Relaxed structures: TiAl(101) on Ti-ended Ti2AlC(0001) (211 MAX structure)

The metal film is strained to fit the substrate, and the learned potential PET-MAD placed it. DFT then relaxed the substrate's upper half and the film's two nearest planes, with the rest of the film rigid.

The substrate's slab alone (20 Al, 20 C and 40 Ti atoms), relaxed in r2SCAN+rVV10:
80
Lattice="-4.5741 2.6409 0 -7.6235 -13.2043 0 0 0 31.8563" pbc="T T F"
Al -7.624 -11.444 5.5
Al -9.149 -8.803 5.5
Al -6.099 -8.803 5.5
Al -7.624 -6.162 5.5
Al -4.574 -6.162 5.5
Al -6.099 -3.521 5.5
Al -3.05 -3.521 5.5
Al -4.574 -0.88 5.5
Al -1.525 -0.88 5.5
Al -3.05 1.76 5.5
Ti -10.674 -9.683 7.73
Ti -7.624 -9.683 7.73
Ti -9.149 -7.042 7.73
Ti -6.099 -7.043 7.73
Ti -7.624 -4.402 7.73
Ti -4.575 -4.402 7.73
Ti -6.099 -1.761 7.73
Ti -3.05 -1.761 7.73
Ti -4.575 0.88 7.73
Ti -1.525 0.88 7.73
C -9.149 -10.564 8.892
C -6.099 -10.564 8.892
C -7.624 -7.923 8.892
C -4.574 -7.923 8.892
C -6.099 -5.282 8.892
C -3.05 -5.282 8.892
C -4.574 -2.641 8.892
C -1.525 -2.641 8.892
C -3.05 0 8.892
C 0 0 8.892
Ti -7.623 -11.444 10.03
Ti -9.148 -8.803 10.03
Ti -6.099 -8.803 10.03
Ti -7.623 -6.162 10.03
Ti -4.574 -6.162 10.03
Ti -6.099 -3.521 10.03
Ti -3.049 -3.521 10.03
Ti -4.574 -0.88 10.03
Ti -1.525 -0.88 10.03
Ti -3.049 1.76 10.03
Al -10.673 -9.683 12.305
Al -7.623 -9.683 12.305
Al -9.148 -7.042 12.305
Al -6.099 -7.042 12.305
Al -7.623 -4.401 12.305
Al -4.574 -4.401 12.305
Al -6.099 -1.761 12.305
Al -3.049 -1.761 12.305
Al -4.574 0.88 12.305
Al -1.525 0.88 12.305
Ti -7.624 -11.443 14.572
Ti -9.149 -8.802 14.572
Ti -6.099 -8.802 14.572
Ti -7.624 -6.161 14.572
Ti -4.575 -6.161 14.572
Ti -6.099 -3.52 14.572
Ti -3.05 -3.52 14.572
Ti -4.575 -0.88 14.572
Ti -1.525 -0.88 14.572
Ti -3.05 1.761 14.572
C -9.149 -10.563 15.747
C -6.099 -10.563 15.747
C -7.624 -7.922 15.747
C -4.575 -7.922 15.747
C -6.099 -5.281 15.747
C -3.05 -5.281 15.747
C -4.575 -2.641 15.747
C -1.525 -2.641 15.747
C -3.05 0 15.747
C -0.001 0 15.747
Ti -10.674 -9.683 16.864
Ti -7.624 -9.683 16.864
Ti -9.149 -7.042 16.864
Ti -6.099 -7.042 16.864
Ti -7.624 -4.401 16.864
Ti -4.575 -4.401 16.864
Ti -6.099 -1.761 16.864
Ti -3.05 -1.761 16.864
Ti -4.575 0.88 16.864
Ti -1.525 0.88 16.864

The strained film alone (24 Al and 24 Ti atoms), relaxed in r2SCAN+rVV10:
48
Lattice="-4.5741 2.6409 0 -7.6235 -13.2043 0 0 0 31.8563" pbc="T T F"
Al -8.346 -12.031 18.939
Al -10.633 -10.711 18.939
Al -5.805 -7.63 18.939
Al -8.092 -6.309 18.939
Al -3.264 -3.228 18.939
Al -5.551 -1.908 18.939
Ti -8.214 -9.16 19.096
Ti -10.501 -7.839 19.096
Ti -5.672 -4.758 19.096
Ti -7.959 -3.438 19.096
Ti -3.131 -0.357 19.096
Ti -5.418 0.963 19.096
Ti -9.006 -10.532 21.387
Ti -11.293 -9.212 21.387
Al -6.589 -8.987 21.36
Al -8.876 -7.666 21.36
Ti -6.465 -6.131 21.387
Ti -8.752 -4.81 21.387
Al -4.048 -4.585 21.36
Al -6.335 -3.265 21.36
Ti -3.924 -1.729 21.387
Ti -6.211 -0.409 21.387
Al -1.507 -0.184 21.36
Al -3.794 1.136 21.36
Ti -9.812 -11.928 23.7
Ti -12.099 -10.608 23.7
Al -7.398 -10.387 23.7
Al -9.685 -9.067 23.7
Ti -7.271 -7.527 23.7
Ti -9.558 -6.206 23.7
Al -4.857 -5.986 23.7
Al -7.144 -4.666 23.7
Ti -4.73 -3.125 23.7
Ti -7.017 -1.805 23.7
Al -2.316 -1.585 23.7
Al -4.603 -0.264 23.7
Al -8.22 -11.812 26.007
Al -10.507 -10.492 26.007
Ti -8.093 -8.951 26.007
Ti -10.38 -7.631 26.007
Al -5.679 -7.41 26.007
Al -7.966 -6.09 26.007
Ti -5.552 -4.55 26.007
Ti -7.839 -3.229 26.007
Al -3.138 -3.009 26.007
Al -5.425 -1.689 26.007
Ti -3.011 -0.148 26.007
Ti -5.298 1.172 26.007
